Relaxed structures from a DFT study of these cases:
- the reaction Mo(cht)(CO)3 → Mo(cht)(CO)2* + CO (Mo(cht)(CO)3 = tricarbonyl(cycloheptatriene)molybdenum) on amorphous Al2O3 with 7.2 OH per nm²
- the reaction O-H* + Mo(cht)(CO)3 → O-Mo(CO)3(cht·H)* (Mo(cht)(CO)3 = tricarbonyl(cycloheptatriene)molybdenum) on amorphous Al2O3 with 7.2 OH per nm²
- tricarbonyl(cycloheptatriene)molybdenum adsorbed on amorphous Al2O3 with 7.2 OH per nm²

They can include metastable forms and reference structures, such as a clean host or a free molecule. Learned potentials proposed many of the starting structures, and made any amorphous part.

A slab (Al36C10H22MoO64), relaxed in r2SCAN+rVV10 with the first 52 atoms held:
133
Lattice="10.3634 0 0 -0.0736 10.699 0 0 0 32.5" pbc="T T F"
H 0.559 4.656 6
H 9.607 0.713 6.198
H 5.632 10.403 6.731
O 0.467 5.129 6.828
O 9.748 10.666 6.761
H 9.216 6.821 7.071
O 5.081 10.394 7.52
H 5.85 3.325 7.611
H 1.074 0.032 7.696
O 8.667 6.339 7.703
O 9.895 2.857 7.856
O 7.309 9.059 7.923
O 7.394 1.112 8.008
O 5.21 2.731 8.013
O 2.407 3.369 8.13
Al 9.449 4.684 8.081
Al 1.776 5.05 8.104
O 2.843 6.349 8.106
Al 8.641 10.293 8.097
O 1.708 0.529 8.281
Al 1.059 2.227 8.485
Al 5.694 1.061 8.626
O 7.882 4.029 8.639
O 9.609 8.793 8.656
Al 8.473 2.212 8.85
Al 5.698 9.097 8.78
Al 8.071 7.672 8.858
O 3.776 9.044 9.201
Al 3.864 3.176 9.336
O 0.419 4.942 9.326
O 9.387 0.712 9.424
Al 3.141 7.388 9.432
O 4.031 1.361 9.509
O 6.329 7.542 9.528
Al 2.936 10.63 9.5
O 5.972 10.427 9.972
Al 6.879 4.149 10.114
O 0.801 2.328 10.245
O 5.134 4.168 10.174
Al 10.305 8.272 10.16
O 1.593 7.613 10.329
O 9.011 7.104 10.36
O 7.605 2.534 10.503
O 2.728 4.054 10.619
Al 0.226 0.58 10.739
O 4.096 6.629 10.674
Al 0.954 4.024 10.782
O 1.936 10.629 10.955
O 7.274 5.504 11.122
Al 5.875 6.843 11.183
O 9.971 9.604 11.252
Al 4.009 4.947 11.604
Al 5.902 10.117 11.644
Al 8.888 5.945 11.718
O 10.043 4.549 11.948
Al 8.03 1.817 12.082
Al 1.983 7.264 12.08
O 9.753 1.321 12.214
O 6.384 8.441 12.198
O 4.401 10.522 12.506
O 6.897 0.561 12.576
O 2.473 5.645 12.56
O 5.227 5.976 12.619
O 0.251 7.411 12.645
Al 2.564 10.39 12.684
O 4.527 3.554 12.75
Al 10.102 9.118 12.896
O 2.731 8.528 13.064
O 7.678 3.123 13.191
O 2.326 1.422 13.338
O 8.594 5.934 13.538
O 0.891 10.221 13.528
Al 0.425 1.208 13.703
Al 3.515 2.589 13.834
Al 6.033 3.336 13.758
Al 9.606 4.359 13.807
Al 7.066 8.469 13.884
Al 5.366 0.225 14.045
O 8.817 8.652 13.977
O 0.289 2.924 14.305
Al 2.261 5.342 14.295
Al 5.134 6.134 14.322
Al 9.945 7.011 14.442
O 5.095 1.906 14.492
O 0.546 5.497 14.527
H 1.197 3.258 14.646
O 2.659 3.744 14.811
O 6.638 9.974 14.779
O 6.025 4.695 14.89
O 3.479 6.57 14.871
O 6.475 7.14 14.852
Al 2.831 8.339 14.941
O 3.913 9.96 14.919
O 9.47 0.906 14.952
O 0.954 8.056 15.157
Al 7.603 5.618 15.305
O 8.644 4.12 15.377
Al 8.1 10.599 15.606
H 0.628 8.668 15.829
Al 9.154 2.487 15.864
O 8.917 6.762 15.938
H 3.873 10.107 15.879
O 7.642 1.483 16.35
H 8.667 7.598 16.38
O 2.985 8.616 16.709
O 8.631 9.396 16.755
H 6.855 1.682 16.861
H 3.279 5.99 17.086
H 2.459 3.761 17.191
O 10.172 2.582 17.262
O 6.985 5.521 17.263
H 2.347 8.171 17.266
H 10.283 3.487 17.558
H 8.805 9.681 17.653
O 5.165 1.595 17.921
C 6.109 5.106 17.932
C 2.566 4.289 18.134
C 3.055 5.579 18.066
C 5.051 2.644 18.396
H 3.828 7.39 18.887
H 1.549 2.694 19.096
Mo 4.796 4.441 19.157
C 3.486 6.398 19.163
C 1.892 3.695 19.348
H 1 4.276 19.616
C 6.357 4.205 20.354
C 2.845 3.635 20.513
C 3.66 6.025 20.504
O 7.292 4.093 21.018
H 2.92 2.698 21.051
C 3.447 4.729 21.09
H 4.116 6.767 21.149
H 3.924 4.584 22.054

A slab (Al36C10H22MoO64), relaxed in r2SCAN+rVV10 with the first 52 atoms held:
133
Lattice="10.3634 0 0 -0.0736 10.699 0 0 0 32.5" pbc="T T F"
H 0.559 4.656 6
H 9.607 0.713 6.198
H 5.632 10.403 6.731
O 0.467 5.129 6.828
O 9.748 10.666 6.761
H 9.216 6.821 7.071
O 5.081 10.394 7.52
H 5.85 3.325 7.611
H 1.074 0.032 7.696
O 8.667 6.339 7.703
O 9.895 2.857 7.856
O 7.309 9.059 7.923
O 7.394 1.112 8.008
O 5.21 2.731 8.013
O 2.407 3.369 8.13
Al 9.449 4.684 8.081
Al 1.776 5.05 8.104
O 2.843 6.349 8.106
Al 8.641 10.293 8.097
O 1.708 0.529 8.281
Al 1.059 2.227 8.485
Al 5.694 1.061 8.626
O 7.882 4.029 8.639
O 9.609 8.793 8.656
Al 8.473 2.212 8.85
Al 5.698 9.097 8.78
Al 8.071 7.672 8.858
O 3.776 9.044 9.201
Al 3.864 3.176 9.336
O 0.419 4.942 9.326
O 9.387 0.712 9.424
Al 3.141 7.388 9.432
O 4.031 1.361 9.509
O 6.329 7.542 9.528
Al 2.936 10.63 9.5
O 5.972 10.427 9.972
Al 6.879 4.149 10.114
O 0.801 2.328 10.245
O 5.134 4.168 10.174
Al 10.305 8.272 10.16
O 1.593 7.613 10.329
O 9.011 7.104 10.36
O 7.605 2.534 10.503
O 2.728 4.054 10.619
Al 0.226 0.58 10.739
O 4.096 6.629 10.674
Al 0.954 4.024 10.782
O 1.936 10.629 10.955
O 7.274 5.504 11.122
Al 5.875 6.843 11.183
O 9.971 9.604 11.252
Al 4.009 4.947 11.604
Al 5.905 10.115 11.643
Al 8.889 5.946 11.721
O 10.041 4.546 11.95
Al 8.033 1.818 12.082
Al 1.977 7.263 12.077
O 9.755 1.32 12.216
O 6.386 8.44 12.201
O 4.403 10.522 12.498
O 6.897 0.564 12.575
O 2.47 5.645 12.555
O 5.225 5.979 12.621
O 0.244 7.403 12.641
O 4.527 3.555 12.747
Al 2.567 10.39 12.681
Al 10.101 9.112 12.897
O 2.725 8.528 13.058
O 7.684 3.127 13.191
O 2.326 1.422 13.338
O 8.586 5.927 13.543
O 0.892 10.216 13.527
Al 0.428 1.204 13.704
Al 3.515 2.59 13.832
Al 6.035 3.336 13.753
Al 9.595 4.351 13.81
Al 7.063 8.464 13.89
Al 5.372 0.227 14.037
O 8.817 8.639 13.979
O 0.285 2.921 14.313
Al 2.254 5.345 14.287
Al 5.126 6.135 14.325
Al 9.931 7.005 14.449
O 5.098 1.908 14.482
O 0.539 5.495 14.529
H 1.196 3.26 14.643
O 2.653 3.747 14.802
O 6.643 9.975 14.778
O 6.02 4.693 14.886
O 3.469 6.579 14.868
O 6.468 7.138 14.862
Al 2.82 8.35 14.932
O 3.917 9.964 14.901
O 9.486 0.896 14.957
O 0.942 8.052 15.157
Al 7.593 5.604 15.311
O 8.643 4.111 15.39
Al 8.105 10.6 15.608
H 0.61 8.683 15.808
Al 9.174 2.482 15.871
H 3.866 10.114 15.861
O 8.899 6.748 15.953
O 7.656 1.484 16.346
H 8.651 7.588 16.389
O 2.97 8.665 16.692
H 6.845 1.685 16.82
O 8.633 9.39 16.753
H 2.974 6.156 17.008
H 2.063 3.982 17.132
O 10.207 2.535 17.263
O 6.912 5.458 17.298
H 2.321 8.284 17.281
H 8.822 9.678 17.647
O 5.158 1.598 17.681
H 10.187 3.369 17.735
C 6.011 5.057 17.94
C 2.901 5.723 17.998
C 2.364 4.432 18.072
C 4.936 2.627 18.166
H 4.12 7.33 18.667
H 2.101 2.529 18.983
Mo 4.545 4.365 18.984
C 3.543 6.486 19.031
C 2.311 3.567 19.218
C 3.62 6.161 20.371
C 2.628 3.885 20.519
C 5.802 3.995 20.473
H 1.616 5.717 21.039
H 4.283 6.761 20.982
C 2.623 5.283 21.089
H 2.687 3.063 21.222
O 6.506 3.811 21.365
H 2.895 5.231 22.142

A slab (Al36C10H22MoO64), relaxed in r2SCAN+rVV10 with the first 52 atoms held:
133
Lattice="10.3634 0 0 -0.0736 10.699 0 0 0 32.5" pbc="T T F"
H 0.559 4.656 6
H 9.607 0.713 6.198
H 5.632 10.403 6.731
O 0.467 5.129 6.828
O 9.748 10.666 6.761
H 9.216 6.821 7.071
O 5.081 10.394 7.52
H 5.85 3.325 7.611
H 1.074 0.032 7.696
O 8.667 6.339 7.703
O 9.895 2.857 7.856
O 7.309 9.059 7.923
O 7.394 1.112 8.008
O 5.21 2.731 8.013
O 2.407 3.369 8.13
Al 9.449 4.684 8.081
Al 1.776 5.05 8.104
O 2.843 6.349 8.106
Al 8.641 10.293 8.097
O 1.708 0.529 8.281
Al 1.059 2.227 8.485
Al 5.694 1.061 8.626
O 7.882 4.029 8.639
O 9.609 8.793 8.656
Al 8.473 2.212 8.85
Al 5.698 9.097 8.78
Al 8.071 7.672 8.858
O 3.776 9.044 9.201
Al 3.864 3.176 9.336
O 0.419 4.942 9.326
O 9.387 0.712 9.424
Al 3.141 7.388 9.432
O 4.031 1.361 9.509
O 6.329 7.542 9.528
Al 2.936 10.63 9.5
O 5.972 10.427 9.972
Al 6.879 4.149 10.114
O 0.801 2.328 10.245
O 5.134 4.168 10.174
Al 10.305 8.272 10.16
O 1.593 7.613 10.329
O 9.011 7.104 10.36
O 7.605 2.534 10.503
O 2.728 4.054 10.619
Al 0.226 0.58 10.739
O 4.096 6.629 10.674
Al 0.954 4.024 10.782
O 1.936 10.629 10.955
O 7.274 5.504 11.122
Al 5.875 6.843 11.183
O 9.971 9.604 11.252
Al 4.009 4.947 11.604
Al 5.891 10.117 11.634
Al 8.893 5.929 11.7
O 10.065 4.552 11.959
Al 8.014 1.815 12.088
Al 1.994 7.287 12.077
O 9.733 1.306 12.23
O 6.377 8.448 12.189
O 4.394 10.56 12.468
O 6.894 0.542 12.576
O 2.473 5.663 12.566
O 5.243 5.968 12.615
O 0.283 7.445 12.676
Al 2.562 10.411 12.69
O 4.466 3.603 12.826
Al 10.112 9.151 12.905
O 2.754 8.541 13.05
O 7.607 3.116 13.173
O 2.293 1.469 13.277
O 8.625 5.953 13.502
O 0.905 10.244 13.533
Al 0.406 1.229 13.742
Al 6.005 3.361 13.782
Al 9.701 4.357 13.828
Al 3.502 2.54 13.857
Al 7.079 8.521 13.863
Al 5.368 0.241 14.009
O 8.83 8.648 13.977
Al 2.257 5.435 14.305
Al 5.138 6.164 14.315
O 0.174 2.883 14.399
O 5.098 1.916 14.482
Al 9.966 7.057 14.455
O 0.551 5.524 14.552
O 2.59 3.763 14.802
O 6.499 7.162 14.796
O 3.873 10.003 14.842
O 6.614 9.993 14.776
H 1.662 3.386 14.919
O 6.032 4.736 14.92
O 3.508 6.585 14.861
Al 2.868 8.368 14.931
O 9.502 0.809 15.058
Al 7.64 5.656 15.077
O 1 8.048 15.173
O 8.615 4.18 15.334
Al 9.185 2.521 15.738
Al 8.036 10.632 15.673
H 3.76 10.274 15.768
O 8.862 6.762 15.94
H 0.889 8.309 16.097
O 2.886 1.362 16.193
O 7.592 1.587 16.243
H 8.583 7.619 16.326
H 6.825 1.917 16.713
O 3.033 8.606 16.685
O 8.404 9.415 16.869
C 2.287 1.811 17.1
H 2.974 7.824 17.237
O 9.883 2.891 17.335
H 9.751 3.843 17.413
O 2.391 5.299 17.578
H 7.79 9.291 17.595
C 1.992 4.28 17.975
H -0.008 10.499 18.392
Mo 1.387 2.533 18.604
C 0.033 0.485 19.235
H 8.23 0.543 19.173
C 9.102 1.074 19.54
C 3.122 2.387 19.461
O 4.199 2.311 19.895
H 1.914 10.631 19.862
C 1.123 0.55 20.072
C 8.922 2.281 20.117
H 7.915 2.678 20.199
H 9.839 4.228 20.45
C 10.016 3.157 20.503
C 0.81 2.726 21.088
C 1.029 1.266 21.396
H 1.526 3.454 21.449
H 0.189 0.873 21.985
H 1.947 1.134 21.965

A slab (Al36C10H22MoO64), relaxed in r2SCAN+rVV10 with the first 52 atoms held:
133
Lattice="10.3634 0 0 -0.0736 10.699 0 0 0 32.5" pbc="T T F"
H 0.559 4.656 6
H 9.607 0.713 6.198
H 5.632 10.403 6.731
O 0.467 5.129 6.828
O 9.748 10.666 6.761
H 9.216 6.821 7.071
O 5.081 10.394 7.52
H 5.85 3.325 7.611
H 1.074 0.032 7.696
O 8.667 6.339 7.703
O 9.895 2.857 7.856
O 7.309 9.059 7.923
O 7.394 1.112 8.008
O 5.21 2.731 8.013
O 2.407 3.369 8.13
Al 9.449 4.684 8.081
Al 1.776 5.05 8.104
O 2.843 6.349 8.106
Al 8.641 10.293 8.097
O 1.708 0.529 8.281
Al 1.059 2.227 8.485
Al 5.694 1.061 8.626
O 7.882 4.029 8.639
O 9.609 8.793 8.656
Al 8.473 2.212 8.85
Al 5.698 9.097 8.78
Al 8.071 7.672 8.858
O 3.776 9.044 9.201
Al 3.864 3.176 9.336
O 0.419 4.942 9.326
O 9.387 0.712 9.424
Al 3.141 7.388 9.432
O 4.031 1.361 9.509
O 6.329 7.542 9.528
Al 2.936 10.63 9.5
O 5.972 10.427 9.972
Al 6.879 4.149 10.114
O 0.801 2.328 10.245
O 5.134 4.168 10.174
Al 10.305 8.272 10.16
O 1.593 7.613 10.329
O 9.011 7.104 10.36
O 7.605 2.534 10.503
O 2.728 4.054 10.619
Al 0.226 0.58 10.739
O 4.096 6.629 10.674
Al 0.954 4.024 10.782
O 1.936 10.629 10.955
O 7.274 5.504 11.122
Al 5.875 6.843 11.183
O 9.971 9.604 11.252
Al 4.009 4.947 11.604
Al 5.888 10.112 11.642
Al 8.886 5.935 11.725
O 10.065 4.551 11.96
Al 8.013 1.811 12.085
Al 1.992 7.28 12.075
O 9.736 1.316 12.205
O 6.373 8.443 12.207
O 4.386 10.543 12.498
O 6.878 0.552 12.58
O 2.475 5.653 12.555
O 5.229 5.98 12.62
O 0.282 7.44 12.666
Al 2.553 10.393 12.681
O 4.507 3.587 12.781
Al 10.101 9.142 12.904
O 2.756 8.529 13.062
O 7.637 3.104 13.189
O 2.304 1.442 13.299
O 8.626 5.945 13.533
O 0.898 10.241 13.52
Al 0.39 1.228 13.708
Al 3.524 2.545 13.777
Al 6.029 3.347 13.787
Al 9.661 4.363 13.835
Al 7.074 8.479 13.893
Al 5.372 0.227 14.035
O 8.822 8.645 13.974
Al 2.26 5.396 14.28
Al 5.16 6.141 14.326
O 0.218 2.89 14.39
Al 9.95 7.036 14.434
O 5.072 1.909 14.487
O 0.565 5.512 14.556
H 1.599 3.339 14.765
O 2.576 3.706 14.772
O 6.628 9.98 14.788
O 9.449 0.832 14.949
O 6.016 4.701 14.911
O 3.502 6.54 14.882
O 6.494 7.145 14.862
Al 2.859 8.335 14.932
O 3.902 9.987 14.908
O 1.004 8.047 15.156
O 8.645 4.146 15.358
Al 7.603 5.624 15.355
Al 9.207 2.499 15.743
Al 8.063 10.615 15.663
O 8.942 6.797 15.946
H 3.94 10.028 15.88
H 0.834 8.362 16.053
O 7.647 1.559 16.311
H 8.665 7.635 16.373
O 3.039 8.592 16.692
O 8.497 9.397 16.827
H 7.005 1.818 16.973
H 2.568 4.613 17.167
O 10.074 2.595 17.302
H 0.667 2.714 17.259
O 7.109 5.402 17.299
H 0.433 5.844 17.28
H 3.115 7.839 17.276
H 8.526 9.613 17.759
C 7.917 4.792 17.943
C 1.933 4.463 18.035
C 0.805 5.368 18.184
H 3.008 2.73 18.57
C 2.186 3.392 18.825
Mo 9.224 3.916 18.94
C 7.904 2.506 19.241
O 7.066 1.718 19.393
C 0.359 5.836 19.401
H 10.047 6.682 19.428
C 1.338 3.008 19.94
H 1.231 1.946 20.144
C 8.412 4.828 20.461
H 2.101 5.575 20.636
C 1.022 5.378 20.677
C 0.771 3.897 20.796
O 7.902 5.368 21.349
H 0.604 5.903 21.534
H 0.202 3.529 21.642

A slab (Al36C10H22MoO64), relaxed in r2SCAN+rVV10 with the first 52 atoms held:
133
Lattice="10.3634 0 0 -0.0736 10.699 0 0 0 32.5" pbc="T T F"
H 0.559 4.656 6
H 9.607 0.713 6.198
H 5.632 10.403 6.731
O 0.467 5.129 6.828
O 9.748 10.666 6.761
H 9.216 6.821 7.071
O 5.081 10.394 7.52
H 5.85 3.325 7.611
H 1.074 0.032 7.696
O 8.667 6.339 7.703
O 9.895 2.857 7.856
O 7.309 9.059 7.923
O 7.394 1.112 8.008
O 5.21 2.731 8.013
O 2.407 3.369 8.13
Al 9.449 4.684 8.081
Al 1.776 5.05 8.104
O 2.843 6.349 8.106
Al 8.641 10.293 8.097
O 1.708 0.529 8.281
Al 1.059 2.227 8.485
Al 5.694 1.061 8.626
O 7.882 4.029 8.639
O 9.609 8.793 8.656
Al 8.473 2.212 8.85
Al 5.698 9.097 8.78
Al 8.071 7.672 8.858
O 3.776 9.044 9.201
Al 3.864 3.176 9.336
O 0.419 4.942 9.326
O 9.387 0.712 9.424
Al 3.141 7.388 9.432
O 4.031 1.361 9.509
O 6.329 7.542 9.528
Al 2.936 10.63 9.5
O 5.972 10.427 9.972
Al 6.879 4.149 10.114
O 0.801 2.328 10.245
O 5.134 4.168 10.174
Al 10.305 8.272 10.16
O 1.593 7.613 10.329
O 9.011 7.104 10.36
O 7.605 2.534 10.503
O 2.728 4.054 10.619
Al 0.226 0.58 10.739
O 4.096 6.629 10.674
Al 0.954 4.024 10.782
O 1.936 10.629 10.955
O 7.274 5.504 11.122
Al 5.875 6.843 11.183
O 9.971 9.604 11.252
Al 4.009 4.947 11.604
Al 5.895 10.108 11.637
Al 8.886 5.934 11.725
O 10.061 4.555 11.959
Al 8.016 1.814 12.087
Al 1.988 7.276 12.078
O 9.73 1.303 12.211
O 6.379 8.443 12.206
O 4.391 10.532 12.478
O 6.873 0.557 12.583
O 2.47 5.648 12.555
O 5.234 5.976 12.612
O 0.28 7.436 12.679
Al 2.557 10.392 12.697
O 4.495 3.598 12.782
Al 10.093 9.139 12.903
O 2.752 8.521 13.069
O 7.638 3.118 13.179
O 2.3 1.44 13.3
O 8.611 5.928 13.543
O 0.894 10.23 13.531
Al 0.378 1.216 13.724
Al 3.509 2.554 13.777
Al 6.025 3.345 13.771
Al 9.663 4.345 13.839
Al 7.073 8.493 13.894
Al 5.37 0.243 14.009
O 8.82 8.619 13.966
Al 2.248 5.396 14.281
Al 5.155 6.143 14.311
O 0.214 2.885 14.364
O 5.067 1.918 14.462
Al 9.95 7.038 14.457
O 0.552 5.51 14.553
H 1.592 3.335 14.786
O 2.567 3.709 14.785
O 6.604 9.985 14.792
O 6.029 4.707 14.891
O 3.505 6.541 14.861
O 6.486 7.149 14.85
Al 2.846 8.345 14.937
O 3.82 10.047 14.858
O 9.447 0.827 14.983
O 1.012 8.026 15.2
Al 7.631 5.619 15.25
O 8.653 4.148 15.389
Al 8.013 10.668 15.691
Al 9.264 2.507 15.79
H 3.69 10.381 15.757
O 8.895 6.783 15.961
H 0.903 8.17 16.149
O 7.625 1.618 16.297
H 8.594 7.624 16.365
O 2.965 8.479 16.715
H 6.961 1.921 16.919
O 8.359 9.431 16.865
H 3.209 5.817 17.085
H 3.797 8.751 17.103
O 4.569 1.021 17.228
O 10.221 2.518 17.251
H 2.12 3.666 17.306
O 6.858 5.342 17.367
H 8.953 9.663 17.581
C 4.636 2.058 17.746
H 10.072 3.286 17.806
C 6.075 4.649 17.888
C 3.084 5.396 18.077
C 2.492 4.16 18.198
Mo 4.701 3.661 18.877
H 3.671 7.279 18.855
C 3.299 6.332 19.238
H 1.83 2.458 19.301
C 2.405 3.372 19.398
H 2.347 6.542 19.74
C 6.101 2.677 19.853
C 4.292 5.727 20.193
O 6.911 2.073 20.411
H 5.152 6.322 20.479
C 3.087 3.559 20.608
C 4.047 4.582 20.924
H 2.979 2.767 21.34
H 4.686 4.374 21.775

A slab (Al36C10H22MoO64), relaxed in r2SCAN+rVV10 with the first 52 atoms held:
133
Lattice="10.3634 0 0 -0.0736 10.699 0 0 0 32.5" pbc="T T F"
H 0.559 4.656 6
H 9.607 0.713 6.198
H 5.632 10.403 6.731
O 0.467 5.129 6.828
O 9.748 10.666 6.761
H 9.216 6.821 7.071
O 5.081 10.394 7.52
H 5.85 3.325 7.611
H 1.074 0.032 7.696
O 8.667 6.339 7.703
O 9.895 2.857 7.856
O 7.309 9.059 7.923
O 7.394 1.112 8.008
O 5.21 2.731 8.013
O 2.407 3.369 8.13
Al 9.449 4.684 8.081
Al 1.776 5.05 8.104
O 2.843 6.349 8.106
Al 8.641 10.293 8.097
O 1.708 0.529 8.281
Al 1.059 2.227 8.485
Al 5.694 1.061 8.626
O 7.882 4.029 8.639
O 9.609 8.793 8.656
Al 8.473 2.212 8.85
Al 5.698 9.097 8.78
Al 8.071 7.672 8.858
O 3.776 9.044 9.201
Al 3.864 3.176 9.336
O 0.419 4.942 9.326
O 9.387 0.712 9.424
Al 3.141 7.388 9.432
O 4.031 1.361 9.509
O 6.329 7.542 9.528
Al 2.936 10.63 9.5
O 5.972 10.427 9.972
Al 6.879 4.149 10.114
O 0.801 2.328 10.245
O 5.134 4.168 10.174
Al 10.305 8.272 10.16
O 1.593 7.613 10.329
O 9.011 7.104 10.36
O 7.605 2.534 10.503
O 2.728 4.054 10.619
Al 0.226 0.58 10.739
O 4.096 6.629 10.674
Al 0.954 4.024 10.782
O 1.936 10.629 10.955
O 7.274 5.504 11.122
Al 5.875 6.843 11.183
O 9.971 9.604 11.252
Al 4.009 4.947 11.604
Al 5.871 10.12 11.643
Al 8.898 5.93 11.696
O 10.056 4.533 11.956
Al 8.006 1.806 12.086
Al 1.992 7.265 12.081
O 9.741 1.334 12.212
O 6.358 8.457 12.206
O 4.382 10.549 12.509
O 6.882 0.543 12.577
O 2.478 5.647 12.572
O 5.231 5.968 12.618
O 0.269 7.402 12.647
Al 2.549 10.399 12.69
O 4.494 3.563 12.761
Al 10.098 9.107 12.895
O 2.727 8.537 13.065
O 7.61 3.109 13.173
O 2.294 1.427 13.331
O 8.612 5.907 13.498
O 0.871 10.221 13.537
Al 0.382 1.198 13.717
Al 3.485 2.583 13.832
Al 5.993 3.346 13.763
Al 9.672 4.345 13.81
Al 7.066 8.545 13.892
O 8.816 8.576 13.935
Al 5.363 0.242 14.053
Al 2.264 5.351 14.314
Al 5.115 6.167 14.319
O 0.293 2.899 14.39
Al 9.945 7.023 14.449
O 5.071 1.923 14.498
O 0.542 5.497 14.537
H 1.246 3.243 14.679
O 2.617 3.733 14.806
O 6.482 7.162 14.794
O 6.65 10.035 14.823
O 9.381 0.909 14.926
O 6.027 4.73 14.894
O 3.477 6.577 14.881
Al 2.829 8.344 14.942
O 3.914 9.975 14.91
Al 7.624 5.637 15.056
O 0.958 8.036 15.165
O 8.612 4.111 15.313
Al 9.069 2.475 15.849
Al 8.048 10.667 15.789
O 8.842 6.699 15.929
H 3.929 10.04 15.882
H 0.734 8.481 15.993
H 8.572 7.576 16.295
O 7.798 1.457 16.719
O 2.983 8.657 16.687
O 8.577 9.258 16.678
H 5.127 2.659 17.044
H 7.029 4.126 17.033
H 2.864 7.955 17.325
O 9.888 2.747 17.407
H 0.022 3.552 17.559
H 8.769 9.299 17.615
C 5.395 3.127 17.986
C 6.673 3.805 18.002
Mo 8.26 1.941 18.785
H 3.592 2.575 18.886
H 8.316 4.779 18.9
C 4.533 3.1 19.015
C 9.123 0.211 19.145
C 7.442 4.161 19.094
O 9.512 9.91 19.502
C 6.849 0.921 19.659
H 4.901 4.871 20.109
O 6.05 0.252 20.154
C 9.533 2.252 20.254
C 4.774 3.8 20.315
C 7.327 3.561 20.388
O -0.007 2.403 21.046
H 3.897 3.703 20.957
C 6.006 3.339 21.101
H 8.098 3.891 21.075
H 5.879 2.309 21.436
H 6.052 3.936 22.019

A slab (Al36H14O61), relaxed in r2SCAN+rVV10 with the first 52 atoms held:
111
Lattice="10.3634 0 0 -0.0736 10.699 0 0 0 32.5" pbc="T T F"
H 0.559 4.656 6
H 9.607 0.713 6.198
H 5.632 10.403 6.731
O 0.467 5.129 6.828
O 9.748 10.666 6.761
H 9.216 6.821 7.071
O 5.081 10.394 7.52
H 5.85 3.325 7.611
H 1.074 0.032 7.696
O 8.667 6.339 7.703
O 9.895 2.857 7.856
O 7.309 9.059 7.923
O 7.394 1.112 8.008
O 5.21 2.731 8.013
O 2.407 3.369 8.13
Al 9.449 4.684 8.081
Al 1.776 5.05 8.104
O 2.843 6.349 8.106
Al 8.641 10.293 8.097
O 1.708 0.529 8.281
Al 1.059 2.227 8.485
Al 5.694 1.061 8.626
O 7.882 4.029 8.639
O 9.609 8.793 8.656
Al 8.473 2.212 8.85
Al 5.698 9.097 8.78
Al 8.071 7.672 8.858
O 3.776 9.044 9.201
Al 3.864 3.176 9.336
O 0.419 4.942 9.326
O 9.387 0.712 9.424
Al 3.141 7.388 9.432
O 4.031 1.361 9.509
O 6.329 7.542 9.528
Al 2.936 10.63 9.5
O 5.972 10.427 9.972
Al 6.879 4.149 10.114
O 0.801 2.328 10.245
O 5.134 4.168 10.174
Al 10.305 8.272 10.16
O 1.593 7.613 10.329
O 9.011 7.104 10.36
O 7.605 2.534 10.503
O 2.728 4.054 10.619
Al 0.226 0.58 10.739
O 4.096 6.629 10.674
Al 0.954 4.024 10.782
O 1.936 10.629 10.955
O 7.274 5.504 11.122
Al 5.875 6.843 11.183
O 9.971 9.604 11.252
Al 4.009 4.947 11.604
Al 5.891 10.121 11.641
Al 8.891 5.933 11.7
O 10.053 4.546 11.951
Al 8.017 1.819 12.086
Al 1.985 7.266 12.085
O 9.745 1.327 12.215
O 6.376 8.448 12.192
O 4.39 10.532 12.498
O 6.893 0.554 12.573
O 2.477 5.649 12.57
O 5.234 5.971 12.622
O 0.261 7.424 12.663
Al 2.554 10.393 12.686
O 4.518 3.564 12.764
Al 10.092 9.125 12.898
O 2.733 8.532 13.065
O 7.634 3.125 13.175
O 2.315 1.423 13.326
O 8.61 5.929 13.51
O 0.881 10.225 13.529
Al 0.409 1.208 13.709
Al 3.496 2.59 13.83
Al 6.014 3.336 13.776
Al 9.674 4.361 13.809
Al 7.061 8.504 13.873
Al 5.343 0.234 14.04
O 8.813 8.635 13.975
O 0.306 2.917 14.334
Al 2.267 5.352 14.317
Al 5.126 6.141 14.327
O 5.077 1.913 14.5
O 0.548 5.514 14.527
Al 9.959 7.035 14.463
H 1.242 3.253 14.668
O 2.63 3.738 14.795
O 6.487 7.144 14.807
O 6.619 9.995 14.778
O 6.045 4.713 14.916
O 3.489 6.57 14.88
Al 2.843 8.335 14.936
O 3.889 9.985 14.906
O 9.438 0.912 14.953
Al 7.642 5.624 15.094
O 0.976 8.048 15.177
O 8.653 4.13 15.339
Al 8.056 10.641 15.637
Al 9.188 2.518 15.871
O 8.853 6.736 15.938
H 3.899 10.056 15.877
H 0.796 8.411 16.053
H 8.571 7.582 16.342
O 7.623 1.544 16.357
O 3.014 8.624 16.69
O 8.517 9.401 16.768
H 6.881 1.815 16.896
O 10.164 2.662 17.27
H 2.941 7.887 17.294
H 0.229 1.917 17.685
H 8.604 9.596 17.701
